Relaxed structures: amorphous As24Si13Ge6Se57

A learned potential made each cell by melting and quenching, and set its density. DFT then relaxed only the atoms.

A cell of the glass (As20Ge5Se47Si11), relaxed in r2SCAN-D3:
83
Lattice="13.7755 0 0 0 13.7755 0 0 0 13.7755" pbc="T T T"
Si 3.928 7.648 0.009
Se 2.165 6.185 0.145
Se 9.208 4.121 0.36
Se 10.253 8.553 0.965
As 1.65 12.862 1.144
Se 5.945 11.413 1.25
Se 13.084 13.16 1.625
As 2.24 1.42 1.751
Se 12.455 5.568 1.839
Se 0.138 8.896 1.844
Se 4.594 1.066 2.126
Si 1.806 7.327 2.144
Se 3.753 8.56 2.112
Si 10.543 4.304 2.19
Si 11.967 7.763 2.242
Ge 4.565 12.576 2.814
Se 11.351 2.32 3.037
Si 9.567 9.327 3.002
Se 9.374 11.617 3.041
Si 7.162 10.999 3.143
Se 2.365 11.807 3.196
Se 7.437 8.772 3.588
Se 9.129 4.982 3.855
Se 1.528 6.03 3.986
Se 5.28 5.531 4.077
Se 11.167 8.371 4.316
Se 5.927 12.114 4.71
Ge 9.847 2.887 4.801
Se 8.162 1.131 4.918
Ge 3.549 6.808 5.203
Se 0.063 0.361 5.461
As 3.634 9.147 5.61
As 11.525 13.502 5.598
Se 4.594 2.085 5.85
Si 5.107 4.334 5.98
As 12.298 5.288 6.143
Se 0.004 10.514 6.352
Si 6.742 1.931 6.556
As 11.541 11.191 6.592
Se 3.151 12.535 6.879
Si 0.888 12.554 6.856
Se 10.636 3.639 7.126
Se 0.323 4.07 7.134
Se 7.142 4.105 7.06
Se 3.595 5.469 7.206
As 8.569 12.872 7.243
Se 11.955 7.023 7.754
Se 2.642 8.825 7.823
As 10.68 0.363 7.885
Se 6.951 0.508 8.348
As 12.464 2.634 8.286
Ge 3.174 10.938 8.687
As 0.263 6.713 8.944
Se 8.94 11.123 8.988
As 11.481 12.023 8.988
Se 0.189 13.279 8.969
Se 5.439 11.089 9.512
Se 5.853 7.449 9.709
Se 3.286 0.238 10.242
Se 0.009 8.678 10.336
As 1.797 12.133 10.429
As 5.615 2.847 10.462
As 11.081 4.981 10.505
Se 7.427 4.377 10.942
As 13.498 5.243 10.933
Si 5.549 9.329 10.947
Se 3.925 4.523 11.041
Si 5.736 5.862 11.332
As 8.15 11.876 11.261
Se 9.975 1.423 11.389
Se 10.573 7.056 11.61
Se 7.5 9.74 12.128
As 12.917 7.352 12.18
Se 3.611 9.295 12.189
Se 10.244 11.72 12.43
Se 5.936 1.538 12.45
Ge 10.792 3.42 12.452
As 3.922 0.237 12.573
As 12.617 0.29 13.215
Se 2.279 1.902 13.16
As 10.14 0.142 13.425
Se 5.979 6.678 13.476
Se 12.748 2.691 13.644

A cell of the glass (As20Ge5Se47Si10), relaxed in r2SCAN-D3:
82
Lattice="13.7281 0 0 0 13.7281 0 0 0 13.7281" pbc="T T T"
Se 11.29 10.759 0.023
Se 11.783 1.259 0.077
As 4.801 2.622 0.179
Se 8.685 6.559 0.216
Se 0.324 9.164 0.631
As 7.199 3.258 0.662
Se 4.097 9.987 0.681
Se 1.465 0.023 0.994
Se 12.071 5.017 1.131
Si 1.754 2.18 1.715
Ge 11.913 2.757 1.971
Se 3.912 2.491 2.424
Se 8.761 0.835 2.599
Si 0.884 9.013 2.832
Se 9.281 9.199 2.774
As 8.7 11.57 2.837
Se 6.87 4.13 2.885
Se 5.984 7.552 2.853
As 4.204 9.123 2.977
Se 2.495 7.413 3.058
Se 0.224 2.741 3.311
As 9.168 4.586 3.368
Se 1.621 11.043 3.576
As 10.183 2.257 3.717
Se 12.119 12.256 3.731
Se 12.717 8.411 3.946
Se 6.569 11.192 3.965
As 7.433 8.908 4.267
As 9.941 12.496 4.792
Si 12.341 10.41 5.054
Ge 8.864 5.01 5.797
As 2.165 10.058 5.761
Se 10.366 10.495 6.161
Se 0.535 0.481 6.286
Se 7.019 1.887 6.316
Se 9.79 7.146 6.291
Se 0.639 5.76 6.357
Se 2.199 4 6.492
Se 6.657 5.454 6.614
Se 3.485 11.828 6.687
Se 0.051 10.533 6.844
As 7.441 13.365 7.124
Se 10.068 3.656 7.472
Se 6.814 9.244 7.53
As 0.853 2.432 7.73
Ge 7.912 7.138 7.765
As 1.721 12.961 7.943
Si 8.233 2.56 8.124
As 2.965 1.331 8.433
Si 0.843 6.493 8.52
Se 2.976 7.315 8.669
Se 9.155 0.437 8.801
Se 12.8 7.883 8.83
Se 5.717 13.347 8.839
As 5.786 9.913 9.618
Se 6.86 3.432 9.729
As 11.941 5.929 10.005
Se 8.746 6.83 10.004
Se 0.481 4.908 10.085
Se 9.999 10.287 10.109
Ge 7.475 13.21 10.443
Si 3.273 7.963 10.841
Ge 7.805 10.771 10.807
As 2.729 1.546 10.896
Si 8.125 4.836 11.034
Se 5.559 8.002 11.018
Se 0.497 0.61 11.072
Se 2.257 9.947 11.324
As 11.032 11.838 11.646
Se 3.96 13.31 11.658
Se 10.033 3.762 11.772
Se 11.795 7.1 12.085
Se 7.447 0.937 12.328
Se 2.679 6.757 12.684
As 6.839 5.381 13.013
Se 7.586 10.638 13.125
Si 0.266 1.28 13.235
Si 10.594 5.493 13.19
Si 2.374 8.94 13.39
As 5.412 0.213 13.479
Se 1.292 3.31 13.511
As 9.411 12.203 13.538

A cell of the glass (As20Ge5Se47Si11), relaxed in r2SCAN-D3:
83
Lattice="13.7755 0 0 0 13.7755 0 0 0 13.7755" pbc="T T T"
As 3.68 3.389 0.13
Se 2.865 7.607 0.215
Ge 7.154 6.396 0.411
Se 12.917 12.674 0.351
As 6.286 12.882 0.4
As 4.774 11 0.943
Si 0.809 8.151 1.063
Se 6.951 8.56 1.296
Se 10.948 9.746 1.541
As 4.928 1.874 1.607
Se 10.036 0.922 1.899
As 2.71 0.862 2.019
Se 6.802 4.693 2.024
Si 12.756 11.112 2.013
Si 12.177 0.214 2.064
Se 13.307 2.152 2.3
As 4.471 4.191 2.317
Se 1.006 10.067 2.295
Se 0.023 6.438 2.367
As 11.049 2.985 2.715
Se 3.403 12.746 3.346
Se 3.746 7.325 3.438
Si 10.306 9.198 3.668
Se 8.887 7.437 3.846
Se 12.461 12.48 3.793
Ge 1.629 6.439 4.113
As 10.536 5.798 4.568
Se 9.107 10.932 4.61
Se 1.677 4.17 4.8
Se 12.218 8.797 4.848
Se 8.998 3.969 4.91
Se 10.982 2.711 5.117
As 5.322 6.764 5.197
Ge 3.295 0.089 5.431
Se 4.666 2.012 5.581
Se 5.435 9.04 6.012
Se 8.049 0.482 6.154
Se 1.153 0.707 6.208
Se 1.205 7.42 6.247
As 9.136 9.748 6.645
Ge 2.175 5.319 6.819
Si 11.159 8.39 6.825
As 0.349 12.28 6.805
Si 5.891 0.576 6.891
Se 4.575 12.484 6.9
Se 4.503 5.568 7.159
Se 10.51 6.287 7.168
As 7.149 8.501 7.549
Se 11.946 13.148 7.483
As 8.419 1.972 8.076
As 9.025 11.401 8.425
Se 1.089 4.157 8.542
Se 12.405 9.32 8.463
Se 6.313 1.262 9.017
Se 6.914 10.377 9.061
Se 1.087 12.066 9.113
Si 12.837 12.975 9.585
Se 9.729 0.748 9.692
Si 10.659 10.141 9.736
As 11.334 2.522 10.036
Se 8.843 5.18 9.965
As 10.763 6.626 9.991
Se 4.165 3.727 10.187
Si 2.279 4.991 10.31
Se 2.482 7.292 10.275
Se 13.299 1.197 10.581
Se 9.749 8.576 11.08
Se 11.61 11.736 11.083
Se 4.093 12.022 11.254
Si 9.071 4.325 12.052
Se 0.969 4.756 12.158
Se 7.365 2.792 12.299
Ge 5.356 4.076 12.261
Se 5.791 6.394 12.251
Si 1.453 6.986 12.285
As 4.888 0.199 12.418
Se 10.922 3.024 12.351
Se 7.661 11.443 12.799
Se 13.342 8.134 12.919
As 6.071 9.66 13.087
As 2.848 11.369 13.203
As 2.628 0.044 13.437
Se 9.429 5.889 13.676

A cell of the glass (As18Ge5Se44Si10), relaxed in r2SCAN-D3:
77
Lattice="13.4404 0 0 0 13.4404 0 0 0 13.4404" pbc="T T T"
As 3.169 1.131 0.296
Se 8.599 4.472 0.476
Se 3.251 8.175 0.571
As 3.139 12.158 0.814
Si 10.482 12.13 1.037
Se 7.35 7.965 1.274
Se 8.27 12.005 1.557
Se 11.27 0.706 1.76
Se 4.954 1.147 1.927
Si 7.344 5.781 1.886
Se 0.647 6.293 1.943
Se 11.666 10.348 1.865
As 1.393 8.606 1.983
As 1.461 1.384 2.111
Se 5.252 4.943 2.283
Se 11.558 3.966 2.402
As 3.581 7.928 2.909
As 11.973 6.283 3.043
As 8.467 0.266 3.249
Se 2.223 3.351 3.223
Se 4.809 9.977 3.518
As 3.341 1.319 3.742
Se 8.218 5.66 3.997
Ge 10.731 10.329 4.035
Se 1.368 11.522 4.127
Si 6.091 4.875 4.404
Se 8.654 9.398 4.422
Ge 11.782 3.458 4.702
Se 6.704 12.83 4.677
As 10.098 12.587 4.855
Si 3.283 10.585 5.039
Se 6.207 2.762 5.185
Se 13.107 1.555 5.272
Se 12.37 5.627 5.368
Se 12.133 9.126 5.544
Se 4.803 6.172 5.795
Se 9.834 2.681 5.851
Si 0.59 10.318 5.896
As 8.202 11.458 5.965
Se 2.317 8.83 6.18
As 11.166 0.811 6.513
Se 4.233 12.012 6.554
Se 2.819 2.511 7.036
As 1.997 4.78 7.12
Ge 5.126 3.07 7.302
Se 0.386 11.639 7.75
As 5.54 5.385 7.993
Ge 2.716 11.631 8.343
Ge 8.712 12.726 8.327
Se 6.245 1.308 8.449
Se 0.046 4.641 8.551
Se 10.411 10.962 8.708
As 3.278 5.656 9.056
Se 8.222 7.933 9.246
Se 3.191 9.753 9.727
Se 7.029 11.553 9.682
Se 9.596 1.126 9.794
Si 8.71 10.073 9.889
Se 3.218 13.29 9.917
Se 13.363 1.358 10.058
Si 7.607 2.156 10.076
Se 8.148 4.369 10.163
Si 0.84 3.434 10.315
Se 3.141 3.698 10.452
Si 3.218 11.445 11.272
As 8.826 7.315 11.512
Se 6.531 1.963 12.107
Se 9.224 9.625 12.095
Si 7.109 4.167 12.205
Se 5.362 5.623 12.33
Se 10.842 12.335 12.253
Se 0.027 3.877 12.409
As 6.566 7.748 12.417
As 13.208 1.452 12.465
Se 1.432 11.382 12.673
Se 4.948 11.571 12.743
As 10.743 1.27 12.791

A cell of the glass (As20Ge5Se47Si11), relaxed in r2SCAN-D3:
83
Lattice="13.7755 0 0 0 13.7755 0 0 0 13.7755" pbc="T T T"
Se 12.135 3.787 0.081
As 3.893 2.851 0.289
Si 9.895 10.791 0.515
As 0.76 0.122 0.563
As 3.01 12.861 0.591
Se 7.651 10.482 0.691
As 8.197 6.59 0.994
Se 10.655 12.903 0.972
Se 4.638 0.734 1.157
As 8.939 4.181 1.283
Se 1.819 3.096 1.461
Se 11.032 9.132 1.624
As 4.966 4.348 1.986
As 0.966 8.123 2.345
As 7.059 3.102 2.446
As 11.721 5.95 2.624
Se 0.306 5.85 2.667
Se 3.264 7.587 2.957
Se 11.677 1.796 3.442
Se 6.663 12.598 3.521
Se 2.887 11.685 3.624
Si 10.091 8.946 3.688
Se 7.822 8.69 3.76
Se 4.049 3.357 4.044
As 11.148 4.059 4.191
Se 7.566 4.666 4.222
Se 11.319 7.271 4.646
Ge 1.822 8.388 4.624
Si 4.867 11.922 4.725
As 6.388 0.858 4.878
Se 10.318 10.796 4.961
Se 0.906 0.514 5.234
Si 12.815 1.815 5.416
Si 5.615 4.361 5.366
Se 13.066 4.061 5.649
Se 4.902 9.887 5.727
As 8.08 10.161 5.689
As 2.527 10.465 5.705
Se 8.605 0.777 5.901
Se 4.989 6.423 6.069
Se 4.807 13.539 6.344
Se 1.254 7.093 6.521
Se 9.426 4.447 7.006
As 2.968 5.459 6.992
Si 8.17 2.55 7.237
Se 5.909 3.009 7.226
Se 8.408 8.279 7.167
Se 13.237 11.19 7.151
Si 0.052 13.381 7.17
Se 11.966 0.932 7.372
As 2.469 1.903 8.17
Se 9.386 11.774 8.349
Se 0.668 3.426 8.825
Si 9.198 9.529 8.919
Se 1.573 13.549 8.857
Se 6.034 10.665 9.045
Se 11.353 8.887 9.173
As 7.234 12.727 9.172
Si 9.404 4.209 9.263
Se 3.328 6.126 9.28
Ge 12.013 11.287 9.279
Se 8.749 2.007 9.395
Se 7.595 5.535 9.854
Si 2.316 4.26 10.144
Se 3.695 2.435 10.213
Se 11.237 4.75 10.405
As 7.308 9.206 10.432
Se 7.457 13.063 11.512
Se 1.305 11.199 11.669
Ge 11.051 2.733 11.893
Si 8.048 5.508 12.039
As 3.416 12.345 11.969
Se 0.663 1.17 12.148
Se 1.552 5.137 12.084
Se 10.685 10.49 12.188
Ge 6.943 10.849 12.222
As 11.772 12.637 12.583
Se 4.645 10.39 12.714
Se 8.53 3.325 12.836
Se 9.651 6.887 12.868
Ge 0.556 3.286 13.229
Se 6.292 6.194 13.314
As 13.771 11.643 13.675

A cell of the glass (As20Ge4Se47Si11), relaxed in r2SCAN-D3:
82
Lattice="13.7262 0 0 0 13.7262 0 0 0 13.7262" pbc="T T T"
Se 7.542 1.514 0.002
Se 13.097 0.831 0.224
As 9.881 0.984 0.3
Se 10.736 6.432 0.41
Si 6.034 6.46 0.533
Se 4.531 8.198 0.534
Si 12.649 5.297 0.939
Se 12.41 10.002 0.962
Si 10.499 11.272 1.275
Si 10.961 8.369 1.642
Se 9.014 9.536 1.552
Se 0.496 6.774 1.664
Si 13.592 2.126 2.025
Se 1.97 2.979 2.1
As 7.109 1.254 2.366
Se 11.944 3.661 2.376
Se 2.043 9.71 2.476
Se 5.278 2.833 2.555
Se 6.868 6.283 2.7
As 4.016 8.395 2.878
Se 10.595 12.704 3.035
Se 3.711 13.409 3.001
Se 5.702 10.108 3.265
Se 8.656 2.846 3.378
Se 13.716 0.478 3.58
Si 2.144 1.246 3.58
Si 6.809 4.141 3.566
Se 11.158 7.766 3.819
As 13.411 6.88 3.931
As 1.086 8.935 4.527
As 10.953 11.038 4.904
As 13.516 10.974 4.995
Ge 4.309 0.004 5.29
Ge 5.467 10.181 5.588
Se 2.733 1.732 5.742
Se 6.315 4.653 5.756
Se 6.504 0.745 5.853
Se 11.561 4.496 5.922
Se 13.396 2.977 6.125
Se 7.627 10.78 6.352
Se 3.799 11.712 6.442
Se 4.739 8.079 6.462
Se 10.854 12.898 6.522
Se 1.812 6.012 6.696
Si 6.185 2.716 7.017
Se 11.418 9.174 7.158
As 13.496 10.396 7.394
As 12.898 12.761 7.773
As 0.624 4.272 7.912
As 12.244 5.625 7.945
As 3.333 9.103 8.117
Se 4.344 3.132 8.3
Se 8.607 7.148 8.461
As 1.55 7.411 8.612
As 6.825 10.697 8.635
As 7.735 2.653 8.894
As 6.024 13.043 9.029
Ge 10.027 8.94 9.1
Se 2.293 13.022 9.132
Se 8.178 0.336 9.346
Se 11.118 4.315 9.622
Se 8.886 10.883 9.833
Se 12.392 12.366 10.163
As 5.698 2.733 10.287
Ge 9.732 6.108 10.327
Se 2.994 6.35 10.28
As 4.324 8.353 10.284
Se 0.301 1.996 10.52
Si 0.625 13.456 10.659
As 6.043 5.111 11.014
Se 11.096 7.982 10.967
Si 3.138 11.89 10.964
Se 2.542 9.707 11.256
Se 5.376 12.207 11.278
Se 10.449 2.237 12.006
As 8.29 5.14 12.099
Si 12.706 2.407 12.351
Se 1.714 12.763 12.547
Se 13.661 4.449 12.8
Se 7.581 7.331 12.829
Se 9.931 12.443 13.131
Se 5.212 4.571 13.25
